Relaxed structures from a DFT study of Sn substituting for Co at the Σ11 (113)[1-10] symmetric tilt grain boundary in fluorite CoSi2

They can include metastable forms and reference structures, such as a clean host or a free molecule. Learned potentials proposed many of the starting structures, and made any amorphous part.

A slab (Co59Si120Sn, net moment 1.8 μB), relaxed in r2SCAN with the first 26 atoms held:
180
Lattice="9.3966 6.233 0 -5.638 6.233 0 0 0 36.9" pbc="T T F"
Si 1.898 6.158 16.86
Si 3.777 12.391 16.86
Si -1.894 6.297 16.988
Si 5.623 6.297 16.988
Co -0.006 2.196 17.152
Co 1.874 8.429 17.152
Si -3.769 4.502 17.34
Si 3.748 4.502 17.34
Si -0.004 4.662 17.339
Si 1.875 10.895 17.339
Co -3.834 6.801 18.39
Co 3.683 6.801 18.39
Co 0.057 6.857 18.439
Co 7.574 6.857 18.439
Si -1.757 2.994 18.504
Si 1.75 2.966 18.503
Si 0.123 9.226 18.504
Si 3.63 9.199 18.503
Si -3.775 4.689 19.567
Si 3.742 4.689 19.567
Si 0.009 4.753 19.599
Si 1.889 10.986 19.599
Si -1.894 6.41 19.857
Si 5.624 6.41 19.857
Si 0.006 0.122 19.954
Si 1.886 6.355 19.954
Si -0.045 3.308 6.502
Si 1.834 9.541 6.502
Co 0.043 5.592 6.836
Co 7.56 5.593 6.836
Si 0.107 7.9 7.225
Si 7.625 7.9 7.226
Si 1.733 1.738 7.258
Si 3.613 7.971 7.258
Si -1.783 6.137 7.972
Si 5.734 6.137 7.972
Si -5.604 6.228 7.971
Si 1.913 6.227 7.971
Co -1.922 8.365 8.243
Co 5.595 8.365 8.243
Co -0.018 2.237 8.615
Co 1.861 8.47 8.614
Si -3.781 4.382 8.698
Si 3.736 4.382 8.698
Si 0.026 4.478 8.77
Si 1.905 10.71 8.771
Si -1.976 2.723 9.588
Si 1.931 2.734 9.623
Si -0.096 8.956 9.588
Si 3.81 8.967 9.623
Co -1.923 5.003 9.905
Co 1.917 5.004 9.946
Co 5.594 5.003 9.905
Co 3.797 11.236 9.946
Si -1.897 7.276 10.334
Si 5.621 7.275 10.334
Si -0.006 0.995 10.457
Si 1.873 7.229 10.456
Si -0.017 5.571 11.12
Si 7.501 5.571 11.12
Si -3.75 5.572 11.176
Si 3.768 5.572 11.176
Co 1.9 1.593 11.616
Co -0.039 7.819 11.598
Co 3.779 7.826 11.616
Co 7.478 7.818 11.598
Si -1.896 3.874 11.955
Si 1.89 3.88 11.966
Si 5.622 3.873 11.955
Si 3.769 10.113 11.966
Si -0.014 2.16 12.794
Si -1.883 8.397 12.834
Si 1.866 8.393 12.794
Si 5.634 8.397 12.834
Co -0.008 4.467 13.11
Co 1.871 10.7 13.11
Co -3.758 4.452 13.176
Co 3.759 4.453 13.176
Si -3.767 6.714 13.621
Si 0 6.715 13.613
Si 3.751 6.714 13.621
Si 7.517 6.715 13.613
Si -1.875 5.024 14.346
Si 1.865 5.026 14.338
Si 5.642 5.024 14.346
Si 3.744 11.259 14.338
Co -0.007 1.048 14.874
Co -1.88 7.261 14.884
Co 1.873 7.281 14.874
Co 5.637 7.261 14.885
Si 3.762 3.315 15.135
Si -0.011 3.358 15.059
Si 5.642 9.548 15.135
Si 1.868 9.591 15.059
Si 1.946 1.595 16.057
Si 3.825 7.829 16.057
Si -0.082 7.85 16.075
Si 7.436 7.85 16.075
Co -1.856 3.929 16.399
Co 1.845 3.88 16.38
Co 5.661 3.929 16.399
Co 3.724 10.113 16.38
Co 1.868 4.015 20.517
Co -1.876 4.078 20.498
Co 5.641 4.079 20.497
Co 3.749 10.249 20.517
Si 1.877 1.737 20.762
Si -0.007 8.001 20.759
Si 3.759 7.972 20.761
Si 7.514 8.001 20.758
Si -0.014 3.452 21.748
Si 3.764 3.455 21.74
Si 1.867 9.687 21.746
Si 5.644 9.692 21.743
Co -1.883 7.412 21.929
Co 1.875 7.413 21.949
Co 5.639 7.415 21.93
Co -0.004 1.18 21.953
Si -1.883 5.168 22.521
Si 1.878 5.163 22.51
Si 5.632 5.172 22.518
Si 3.756 11.396 22.511
Si -3.757 6.849 23.212
Si 3.761 6.849 23.2
Si -0.008 6.858 23.218
Si 7.511 6.861 23.227
Co -3.761 4.593 23.721
Co 0.002 4.597 23.706
Co 3.755 4.591 23.712
Co 1.876 10.834 23.706
Si -0.012 2.297 24.024
Si -1.893 8.521 24.032
Si 1.867 8.534 24.014
Si 5.631 8.522 24.03
Si -1.873 4.014 24.888
Si 1.874 4.005 24.89
Si 5.642 4.026 24.893
Si 3.75 10.247 24.884
Co 1.849 1.706 25.236
Co 3.728 7.948 25.216
Co 0.005 7.972 25.234
Co 7.523 7.967 25.252
Si -3.767 5.701 25.713
Si 0.029 5.722 25.679
Si 3.749 5.713 25.684
Si 7.539 5.713 25.688
Si -1.886 7.392 26.43
Si 5.625 7.411 26.423
Si -0.021 1.165 26.513
Si 1.86 7.403 26.478
Co -1.82 5.144 26.9
Co 1.858 5.135 26.938
Co 5.674 5.177 26.923
Co 3.732 11.356 26.941
Si 1.809 2.824 27.202
Si 0.008 9.101 27.229
Si 3.701 9.058 27.17
Si -1.895 2.857 27.252
Si 3.827 4.547 27.944
Si -3.682 4.573 28.02
Si -0.028 4.54 28.146
Si 1.82 10.765 28.139
Co 5.539 8.536 28.405
Co -1.931 8.585 28.36
Co -0.031 2.312 28.591
Co 1.851 8.512 28.556
Si 0.02 0.066 28.94
Si -1.871 6.296 28.907
Si 1.779 6.314 28.909
Si 5.691 6.3 28.91
Co 3.783 10.23 29.231
Co 2.067 4.09 29.28
Si -0.112 8.005 29.537
Si 7.411 8.07 29.596
Si 1.897 1.684 29.672
Si 3.723 7.989 29.674
Co -3.748 5.663 29.966
Si 5.786 9.729 30.444
Si 3.672 2.857 30.745
Sn 3.916 5.573 30.89

A slab (Co59Si120Sn), relaxed in r2SCAN with the first 26 atoms held:
180
Lattice="9.3966 6.233 0 -5.638 6.233 0 0 0 36.9" pbc="T T F"
Si 1.898 6.158 16.86
Si 3.777 12.391 16.86
Si -1.894 6.297 16.988
Si 5.623 6.297 16.988
Co -0.006 2.196 17.152
Co 1.874 8.429 17.152
Si -3.769 4.502 17.34
Si 3.748 4.502 17.34
Si -0.004 4.662 17.339
Si 1.875 10.895 17.339
Co -3.834 6.801 18.39
Co 3.683 6.801 18.39
Co 0.057 6.857 18.439
Co 7.574 6.857 18.439
Si -1.757 2.994 18.504
Si 1.75 2.966 18.503
Si 0.123 9.226 18.504
Si 3.63 9.199 18.503
Si -3.775 4.689 19.567
Si 3.742 4.689 19.567
Si 0.009 4.753 19.599
Si 1.889 10.986 19.599
Si -1.894 6.41 19.857
Si 5.624 6.41 19.857
Si 0.006 0.122 19.954
Si 1.886 6.355 19.954
Sn 7.483 5.591 6.049
Si 1.923 9.139 6.345
Si 0.023 3.368 6.444
Co 0.045 5.595 6.866
Si 1.781 1.797 7.233
Si 0.09 7.87 7.244
Si 7.542 8.203 7.163
Si 3.686 7.849 7.293
Si 5.58 6.13 7.91
Si -1.793 6.128 7.991
Si -5.564 6.179 7.97
Si 1.895 6.216 8.007
Co -1.918 8.377 8.253
Co 5.64 8.386 8.292
Co -0.035 2.17 8.495
Co 1.892 8.484 8.588
Si -3.772 4.4 8.701
Si 3.751 4.379 8.712
Si 1.903 10.711 8.748
Si 0.021 4.431 8.787
Si -1.919 2.725 9.633
Si 1.886 2.723 9.617
Si -0.073 8.952 9.584
Si 3.829 8.978 9.622
Co -1.917 5.008 9.931
Co 1.924 4.992 9.946
Co 5.626 5.013 9.883
Co 3.772 11.249 9.936
Si -1.899 7.283 10.337
Si 5.64 7.279 10.344
Si -0.008 1.032 10.433
Si 1.874 7.232 10.447
Si -0.006 5.572 11.121
Si 7.504 5.574 11.131
Si -3.767 5.57 11.171
Si 3.78 5.568 11.165
Co 1.894 1.594 11.615
Co -0.034 7.823 11.595
Co 3.779 7.826 11.61
Co 7.49 7.818 11.618
Si 5.627 3.883 11.939
Si -1.895 3.873 11.967
Si 1.892 3.878 11.966
Si 3.768 10.116 11.959
Si -0.007 2.161 12.796
Si -1.882 8.396 12.828
Si 1.868 8.394 12.792
Si 5.635 8.395 12.829
Co -0.005 4.468 13.114
Co 1.873 10.698 13.119
Co -3.76 4.453 13.178
Co 3.764 4.455 13.171
Si -3.765 6.716 13.617
Si 0 6.719 13.607
Si 3.752 6.716 13.615
Si 7.518 6.715 13.621
Si -1.874 5.027 14.347
Si 1.87 5.026 14.337
Si 5.644 5.024 14.344
Si 3.746 11.261 14.339
Co -0.004 1.047 14.877
Co -1.879 7.263 14.887
Co 1.874 7.279 14.874
Co 5.635 7.261 14.886
Si 3.762 3.317 15.131
Si -0.01 3.357 15.06
Si 5.641 9.547 15.135
Si 1.869 9.587 15.06
Si 1.947 1.595 16.058
Si 3.823 7.828 16.057
Si 7.435 7.849 16.076
Si -0.08 7.852 16.071
Co -1.856 3.929 16.399
Co 1.845 3.879 16.38
Co 5.661 3.93 16.399
Co 3.725 10.113 16.381
Co 1.869 4.016 20.518
Co -1.876 4.079 20.499
Co 5.641 4.078 20.499
Co 3.748 10.249 20.518
Si 1.878 1.738 20.759
Si -0.006 8 20.757
Si 3.758 7.971 20.759
Si 7.511 8 20.758
Si -0.013 3.453 21.745
Si 3.764 3.459 21.745
Si 1.866 9.686 21.745
Si 5.644 9.693 21.744
Co -0.003 1.18 21.95
Co -1.882 7.415 21.93
Co 1.875 7.413 21.95
Co 5.636 7.415 21.93
Si -1.888 5.171 22.521
Si 1.877 5.164 22.51
Si 5.63 5.171 22.52
Si 3.756 11.397 22.509
Si -3.758 6.849 23.204
Si 3.76 6.849 23.203
Si -0.007 6.861 23.221
Si 7.511 6.861 23.22
Co -3.765 4.593 23.724
Co -0.001 4.601 23.704
Co 3.753 4.594 23.724
Co 1.878 10.835 23.703
Si -0.01 2.301 24.013
Si -1.891 8.521 24.03
Si 1.87 8.535 24.013
Si 5.626 8.521 24.029
Si -1.874 4.027 24.89
Si 1.869 4.01 24.887
Si 5.643 4.027 24.89
Si 3.748 10.242 24.886
Co 1.844 1.705 25.225
Co 3.723 7.938 25.225
Co 0.012 7.976 25.238
Co 7.529 7.976 25.238
Si -3.77 5.705 25.711
Si 0.033 5.728 25.675
Si 3.747 5.705 25.712
Si 7.55 5.728 25.675
Si -1.886 7.407 26.418
Si 5.631 7.407 26.418
Si -0.024 1.166 26.505
Si 1.855 7.399 26.505
Co 1.842 5.126 26.945
Co -1.815 5.177 26.904
Co 5.702 5.176 26.904
Co 3.721 11.358 26.945
Si 1.808 2.824 27.177
Si -1.876 2.875 27.232
Si 0.004 9.108 27.232
Si 3.687 9.057 27.177
Si -3.681 4.613 28.015
Si 3.836 4.613 28.015
Si -0.068 4.55 28.167
Si 1.812 10.783 28.167
Co -1.944 8.598 28.338
Co 5.573 8.598 28.337
Co -0.043 2.297 28.575
Co 1.836 8.53 28.574
Si 0.012 0.059 28.933
Si -1.862 6.331 28.939
Si 1.891 6.292 28.934
Si 5.655 6.331 28.939
Co 1.913 3.968 29.231
Co 3.792 10.201 29.231
Si -0.123 8.045 29.567
Si 7.394 8.045 29.567
Si 1.912 1.696 29.655
Si 3.791 7.929 29.654
Co -3.761 5.688 29.969
Co 3.757 5.688 29.97
Si 3.923 3.504 30.416
Si 5.802 9.737 30.416
